Relaxed structures from a DFT study of these cases:
- (benzene)(1,3-cyclohexadiene)ruthenium adsorbed on a full inhibitor layer of acetylacetone (enol) (bound by Hacac → C5H7O2* + ½ H2; 3.4 per nm²) on bare TiN(100)
- the reaction [C5H7O2]* + Ru(C6H6)(chd) → [C5H7O2]Ru(C6H6)* + chd (Ru(C6H6)(chd) = (benzene)(1,3-cyclohexadiene)ruthenium) at a full inhibitor layer of acetylacetone (enol) (bound by Hacac → C5H7O2* + ½ H2; 3.4 per nm²) on bare TiN(100)
- the reaction Ru(C6H6)(chd) → Ru(chd)* + C6H6* (Ru(C6H6)(chd) = (benzene)(1,3-cyclohexadiene)ruthenium) at a full inhibitor layer of acetylacetone (enol) (bound by Hacac → C5H7O2* + ½ H2; 3.4 per nm²) on bare TiN(100)
- (benzene)(1,3-cyclohexadiene)ruthenium adsorbed on a full inhibitor layer of acetylacetone (enol) (bound by Hacac → C5H7O2* + ½ H2; 3.4 per nm²), less one molecule per cell, on bare TiN(100)
- the reaction Ru(C6H6)(chd) → Ru(chd)* + C6H6* (Ru(C6H6)(chd) = (benzene)(1,3-cyclohexadiene)ruthenium) at a full inhibitor layer of acetylacetone (enol) (bound by Hacac → C5H7O2* + ½ H2; 3.4 per nm²), less one molecule per cell, on bare TiN(100)
- the reaction [C5H7O2]* + Ru(C6H6)(chd) → [C5H7O2]Ru(C6H6)* + chd (Ru(C6H6)(chd) = (benzene)(1,3-cyclohexadiene)ruthenium) at a full inhibitor layer of acetylacetone (enol) (bound by Hacac → C5H7O2* + ½ H2; 3.4 per nm²), less one molecule per cell, on bare TiN(100)

They can include metastable forms and reference structures, such as a clean host or a free molecule. Learned potentials proposed many of the starting structures, and made any amorphous part.

A slab (C37H49N80O10RuTi80), relaxed in r2SCAN+rVV10 with the first 80 atoms held:
257
Lattice="13.3585 0 0 0 13.3585 0 0 0 30" pbc="T T F"
N 0 0 6
N 6.679 0 6
Ti 4.676 0.668 6
Ti 11.355 0.668 6
N 2.672 1.336 6
N 9.351 1.336 6
Ti 0.668 2.004 6
Ti 7.347 2.004 6
N 5.343 2.672 6
N 12.023 2.672 6
Ti 3.34 3.34 6
Ti 10.019 3.34 6
N 1.336 4.008 6
N 8.015 4.008 6
Ti 6.011 4.676 6
Ti 12.691 4.676 6
N 4.008 5.343 6
N 10.687 5.343 6
Ti 2.004 6.011 6
Ti 8.683 6.011 6
N 0 6.679 6
N 6.679 6.679 6
Ti 4.676 7.347 6
Ti 11.355 7.347 6
N 2.672 8.015 6
N 9.351 8.015 6
Ti 0.668 8.683 6
Ti 7.347 8.683 6
N 5.343 9.351 6
N 12.023 9.351 6
Ti 3.34 10.019 6
Ti 10.019 10.019 6
N 1.336 10.687 6
N 8.015 10.687 6
Ti 6.011 11.355 6
Ti 12.691 11.355 6
N 4.008 12.023 6
N 10.687 12.023 6
Ti 2.004 12.691 6
Ti 8.683 12.691 6
Ti 0 0 8.112
Ti 6.679 0 8.112
N 4.676 0.668 8.112
N 11.355 0.668 8.112
Ti 2.672 1.336 8.112
Ti 9.351 1.336 8.112
N 0.668 2.004 8.112
N 7.347 2.004 8.112
Ti 5.343 2.672 8.112
Ti 12.023 2.672 8.112
N 3.34 3.34 8.112
N 10.019 3.34 8.112
Ti 1.336 4.008 8.112
Ti 8.015 4.008 8.112
N 6.011 4.676 8.112
N 12.691 4.676 8.112
Ti 4.008 5.343 8.112
Ti 10.687 5.343 8.112
N 2.004 6.011 8.112
N 8.683 6.011 8.112
Ti 0 6.679 8.112
Ti 6.679 6.679 8.112
N 4.676 7.347 8.112
N 11.355 7.347 8.112
Ti 2.672 8.015 8.112
Ti 9.351 8.015 8.112
N 0.668 8.683 8.112
N 7.347 8.683 8.112
Ti 5.343 9.351 8.112
Ti 12.023 9.351 8.112
N 3.34 10.019 8.112
N 10.019 10.019 8.112
Ti 1.336 10.687 8.112
Ti 8.015 10.687 8.112
N 6.011 11.355 8.112
N 12.691 11.355 8.112
Ti 4.008 12.023 8.112
Ti 10.687 12.023 8.112
N 2.004 12.691 8.112
N 8.683 12.691 8.112
N 0.002 0.003 10.242
N 6.679 0.006 10.24
Ti 4.644 0.661 10.222
Ti 11.321 0.657 10.233
Ti 0.697 2.005 10.223
Ti 7.377 2.01 10.246
N 5.342 2.675 10.241
N 12.021 2.669 10.245
Ti 3.308 3.328 10.236
Ti 9.991 3.33 10.249
Ti 6.039 4.698 10.213
Ti 12.722 4.681 10.231
N 4.002 5.34 10.239
N 10.687 5.338 10.243
Ti 1.971 6.025 10.23
Ti 8.654 6 10.208
Ti 11.382 7.336 10.235
Ti 4.672 7.352 10.216
N 9.361 8.015 10.232
Ti 0.686 8.668 10.232
Ti 7.342 8.653 10.197
N 12.029 9.347 10.237
N 5.339 9.355 10.231
Ti 3.316 10.028 10.222
Ti 10.028 10.047 10.21
N 8.012 10.69 10.235
Ti 12.703 11.348 10.216
Ti 5.993 11.365 10.217
Ti 2.029 12.685 10.231
Ti 8.711 12.712 10.221
N 2.672 1.332 10.273
N 9.35 1.341 10.279
N 1.334 4.009 10.255
N 8.013 4.006 10.255
N 6.673 6.683 10.266
N 13.356 6.68 10.276
N 2.675 8.015 10.262
N 1.334 10.685 10.263
N 4.01 12.019 10.258
N 10.696 12.022 10.253
Ti 5.334 2.67 12.216
Ti 12.009 2.662 12.22
Ti 4.006 5.357 12.213
Ti 10.688 5.352 12.222
Ti 9.345 8.015 12.203
Ti 12.02 9.348 12.222
Ti 5.354 9.351 12.21
Ti 8.025 10.694 12.205
Ti 0 13.351 12.219
Ti 6.676 13.354 12.217
N 4.699 0.673 12.327
N 0.653 1.989 12.333
Ti 8.003 4.016 12.346
N 5.976 4.683 12.305
N 12.662 4.667 12.332
N 2.024 6.006 12.309
N 8.7 6.03 12.311
N 4.681 7.349 12.303
N 0.657 8.681 12.304
N 7.358 8.71 12.312
N 3.358 10.013 12.29
N 10.011 9.998 12.343
N 6.04 11.344 12.342
N 12.696 11.352 12.307
N 1.991 12.694 12.319
N 8.672 12.675 12.337
N 11.373 0.674 12.357
Ti 2.678 1.314 12.437
Ti 9.352 1.318 12.435
N 7.325 2 12.365
N 3.362 3.349 12.362
N 10.023 3.348 12.396
Ti 1.345 3.991 12.386
N 11.333 7.354 12.382
Ti 2.671 8.031 12.417
Ti 1.334 10.685 12.422
Ti 4.002 12.011 12.399
Ti 10.712 12.027 12.376
Ti 0.01 6.672 12.453
Ti 6.675 6.705 12.502
O 1.17 4.083 14.338
O 7.645 4.35 14.391
O 6.706 6.869 14.352
O 2.72 8.108 14.357
O 1.354 10.619 14.365
O 10.766 11.936 14.366
O 4.074 12.016 14.354
O 2.787 1.251 14.459
O 0.052 6.71 14.466
O 9.247 1.169 14.576
H 5.113 2.877 14.777
H 11.015 4.576 14.754
H 6.675 2.033 14.928
H 12.311 2.446 15.068
H 10.621 7.02 15.07
H 9.854 9.524 15.109
H 0.574 1.807 15.309
C 6.711 4.135 15.304
C 9.982 11.635 15.321
C 6.048 2.809 15.358
C 0.433 3.949 15.361
C 4.48 12.357 15.505
C 8.927 0.54 15.622
C 3.307 1.219 15.619
C 13.241 2.579 15.645
C 6.79 6.546 15.649
C 2.757 8.328 15.606
C 1.624 10.565 15.604
H 6.283 11.23 15.57
C 10.595 4.939 15.689
C 0 6.367 15.689
C 10.345 6.321 15.85
H 4.117 6.725 15.945
C 10.127 10.247 15.886
C 9.079 12.516 15.895
H 2.932 3.305 15.958
H 1.472 12.645 16.002
C 4.123 0.197 16.13
Ru 8.452 5.226 16.11
C 6.287 5.256 16.066
H 11.175 10.065 16.138
C 0.095 5.045 16.16
H 12.661 8.325 16.206
C 2.313 9.51 16.218
C 5.396 11.385 16.193
H 5.679 8.241 16.348
H 7.415 8.488 16.297
H 4.886 10.422 16.277
H 0.001 11.736 16.325
H 5.751 2.546 16.371
C 3.259 7.18 16.439
C 1.092 11.709 16.421
C 3.012 2.382 16.534
H 10.446 2.943 16.5
H 2.483 6.407 16.487
C 6.641 7.756 16.538
H 8.211 2.358 16.568
H 12.975 2.446 16.695
C 10.266 3.992 16.683
C 13.084 7.451 16.7
C 8.346 1.306 16.794
H 9.505 10.089 16.766
H 8.581 12.17 16.793
H 5.668 5.086 16.942
H 2.056 2.228 17.041
C 9.699 6.748 17.037
H 4.501 0.346 17.135
H 7.388 0.868 17.089
H 13.075 4.855 17.157
H 0.655 7.763 17.179
H 9.447 7.793 17.165
H 5.707 11.722 17.182
H 3.775 2.489 17.301
H 2.434 9.572 17.293
H 12.412 7.095 17.481
H 3.525 7.476 17.455
H 1.368 11.645 17.473
H 6.706 7.503 17.598
H 9.014 1.207 17.655
C 9.574 4.425 17.836
C 9.32 5.812 18.029
H 9.238 3.705 18.573
H 8.79 6.152 18.91
H 6.6 5.646 18.975
H 5.172 1.784 19.086
H 3.374 3.51 19.431
C 5.436 2.753 19.497
C 4.411 3.784 19.589
C 4.75 5.058 19.826
H 3.997 5.838 19.848
H 7.426 2.197 19.931
C 6.675 2.98 19.954
C 6.196 5.431 19.977
H 8.071 4.509 20.55
C 7.001 4.294 20.604
H 6.309 6.347 20.56
H 6.761 4.218 21.676

A slab (C31H41N80O10RuTi80), relaxed in r2SCAN+rVV10 with the first 80 atoms held:
243
Lattice="13.3585 0 0 0 13.3585 0 0 0 30" pbc="T T F"
N 0 0 6
N 6.679 0 6
Ti 4.676 0.668 6
Ti 11.355 0.668 6
N 2.672 1.336 6
N 9.351 1.336 6
Ti 0.668 2.004 6
Ti 7.347 2.004 6
N 5.343 2.672 6
N 12.023 2.672 6
Ti 3.34 3.34 6
Ti 10.019 3.34 6
N 1.336 4.008 6
N 8.015 4.008 6
Ti 6.011 4.676 6
Ti 12.691 4.676 6
N 4.008 5.343 6
N 10.687 5.343 6
Ti 2.004 6.011 6
Ti 8.683 6.011 6
N 0 6.679 6
N 6.679 6.679 6
Ti 4.676 7.347 6
Ti 11.355 7.347 6
N 2.672 8.015 6
N 9.351 8.015 6
Ti 0.668 8.683 6
Ti 7.347 8.683 6
N 5.343 9.351 6
N 12.023 9.351 6
Ti 3.34 10.019 6
Ti 10.019 10.019 6
N 1.336 10.687 6
N 8.015 10.687 6
Ti 6.011 11.355 6
Ti 12.691 11.355 6
N 4.008 12.023 6
N 10.687 12.023 6
Ti 2.004 12.691 6
Ti 8.683 12.691 6
Ti 0 0 8.112
Ti 6.679 0 8.112
N 4.676 0.668 8.112
N 11.355 0.668 8.112
Ti 2.672 1.336 8.112
Ti 9.351 1.336 8.112
N 0.668 2.004 8.112
N 7.347 2.004 8.112
Ti 5.343 2.672 8.112
Ti 12.023 2.672 8.112
N 3.34 3.34 8.112
N 10.019 3.34 8.112
Ti 1.336 4.008 8.112
Ti 8.015 4.008 8.112
N 6.011 4.676 8.112
N 12.691 4.676 8.112
Ti 4.008 5.343 8.112
Ti 10.687 5.343 8.112
N 2.004 6.011 8.112
N 8.683 6.011 8.112
Ti 0 6.679 8.112
Ti 6.679 6.679 8.112
N 4.676 7.347 8.112
N 11.355 7.347 8.112
Ti 2.672 8.015 8.112
Ti 9.351 8.015 8.112
N 0.668 8.683 8.112
N 7.347 8.683 8.112
Ti 5.343 9.351 8.112
Ti 12.023 9.351 8.112
N 3.34 10.019 8.112
N 10.019 10.019 8.112
Ti 1.336 10.687 8.112
Ti 8.015 10.687 8.112
N 6.011 11.355 8.112
N 12.691 11.355 8.112
Ti 4.008 12.023 8.112
Ti 10.687 12.023 8.112
N 2.004 12.691 8.112
N 8.683 12.691 8.112
N 0.002 0.003 10.24
N 6.679 0.005 10.241
Ti 4.643 0.664 10.226
Ti 11.322 0.658 10.228
Ti 0.698 2.008 10.225
Ti 7.373 2.014 10.245
N 5.342 2.674 10.236
N 12.021 2.67 10.239
Ti 3.313 3.332 10.244
Ti 9.991 3.331 10.239
Ti 6.038 4.692 10.22
Ti 12.721 4.68 10.222
N 4.004 5.34 10.247
N 10.687 5.338 10.245
Ti 1.977 6.023 10.235
Ti 8.655 5.996 10.217
Ti 4.672 7.349 10.231
Ti 11.382 7.338 10.226
N 9.361 8.013 10.234
Ti 0.693 8.672 10.229
Ti 7.344 8.655 10.2
N 12.031 9.348 10.236
N 5.34 9.351 10.237
Ti 3.321 10.028 10.225
Ti 10.027 10.045 10.21
N 8.011 10.689 10.232
Ti 12.7 11.349 10.219
Ti 5.991 11.361 10.218
Ti 2.031 12.684 10.227
Ti 8.711 12.71 10.217
N 2.672 1.334 10.272
N 9.349 1.341 10.269
N 1.336 4.011 10.263
N 8.013 4.006 10.268
N 0 6.682 10.264
N 6.672 6.681 10.256
N 2.678 8.014 10.268
N 1.335 10.687 10.261
N 4.01 12.019 10.261
N 10.695 12.022 10.256
Ti 5.334 2.667 12.224
Ti 12.009 2.667 12.216
Ti 10.684 5.349 12.227
Ti 4.005 5.358 12.229
Ti 9.351 8.013 12.209
Ti 5.355 9.345 12.221
Ti 12.021 9.349 12.22
Ti 8.022 10.688 12.204
Ti 6.678 13.348 12.216
Ti 13.353 13.352 12.215
N 4.696 0.669 12.325
N 11.376 0.672 12.344
N 0.65 1.993 12.329
N 7.329 1.992 12.348
N 5.987 4.681 12.302
N 12.66 4.672 12.309
N 2.021 6.006 12.319
N 8.709 6.022 12.327
N 4.682 7.346 12.339
N 0.658 8.686 12.297
N 7.364 8.707 12.315
N 3.359 10.012 12.296
N 10.013 9.999 12.339
N 6.04 11.343 12.344
N 12.688 11.355 12.316
N 1.99 12.695 12.305
N 8.669 12.677 12.327
Ti 2.667 1.317 12.441
Ti 9.36 1.323 12.418
N 3.352 3.352 12.374
N 10.026 3.35 12.381
Ti 1.339 3.993 12.396
Ti 8.006 4.016 12.395
Ti 0.012 6.676 12.415
Ti 6.7 6.687 12.434
N 11.335 7.354 12.362
Ti 2.678 8.034 12.436
Ti 1.34 10.691 12.418
Ti 4.009 12.017 12.413
Ti 10.706 12.024 12.386
O 1.331 10.664 14.349
O 2.709 1.235 14.442
O 1.018 4.096 14.375
O 7.61 4.189 14.445
O 13.343 6.749 14.403
O 6.806 6.849 14.363
O 2.647 8.109 14.391
O 4.048 12.029 14.36
O 10.658 11.973 14.38
O 9.338 1.255 14.489
H 4.955 2.539 14.502
H 6.582 1.864 14.832
H 11.951 2.42 14.828
H 9.709 9.609 15.007
H 0.237 1.792 15.096
C 5.858 2.617 15.134
C 6.451 3.987 15.085
C 0.072 3.936 15.206
C 9.78 11.722 15.271
C 12.879 2.548 15.412
C 12.924 6.347 15.532
C 6.288 6.445 15.49
C 8.949 0.699 15.552
C 5.759 5.103 15.637
C 2.4 8.225 15.631
C 1.367 10.514 15.609
C 4.266 12.297 15.58
C 3.094 1.162 15.653
H 4.978 8.077 15.786
C 9.776 10.328 15.83
H 6.016 11.113 15.816
C 8.922 12.667 15.813
C 12.866 5.002 15.922
H 2.776 3.254 15.969
H 10.374 5.986 15.958
H 3.34 6.346 15.989
H 11.651 7.992 15.951
H 5.496 2.386 16.135
H 13.035 11.709 16.079
C 3.82 0.103 16.217
C 1.897 9.385 16.245
H 1.215 12.559 16.177
H 4.919 4.911 16.294
C 5.783 7.578 16.336
H 10.729 10.145 16.336
H 4.527 10.329 16.339
C 5.068 11.279 16.338
H 12.578 2.386 16.45
H 8.3 2.589 16.373
Ru 7.721 4.938 16.449
C 0.718 11.611 16.403
C 2.74 2.327 16.544
C 2.625 7.003 16.479
C 12.437 7.425 16.455
H 6.584 8.302 16.471
H 8.958 10.161 16.528
H 1.691 6.443 16.576
H 13.255 8.127 16.63
C 8.542 1.576 16.703
H 8.36 12.361 16.688
H 12.289 4.769 16.808
C 9.658 5.961 16.767
H 1.715 2.221 16.912
H 7.699 1.148 17.248
H 9.73 8.132 17.156
H 4.068 0.201 17.267
H 10.182 3.903 17.314
H 5.415 7.257 17.308
H 1.823 9.36 17.326
H 9.379 1.64 17.407
H 3.396 2.388 17.412
H 12.065 7.041 17.402
C 9.226 7.205 17.389
H 5.268 11.58 17.366
C 9.552 4.757 17.526
H 2.968 7.258 17.482
H 0.756 11.435 17.478
C 8.207 7.135 18.271
C 8.424 4.665 18.393
C 7.584 5.83 18.453
H 7.834 8.007 18.796
H 8.195 3.766 18.952
H 6.68 5.757 19.046
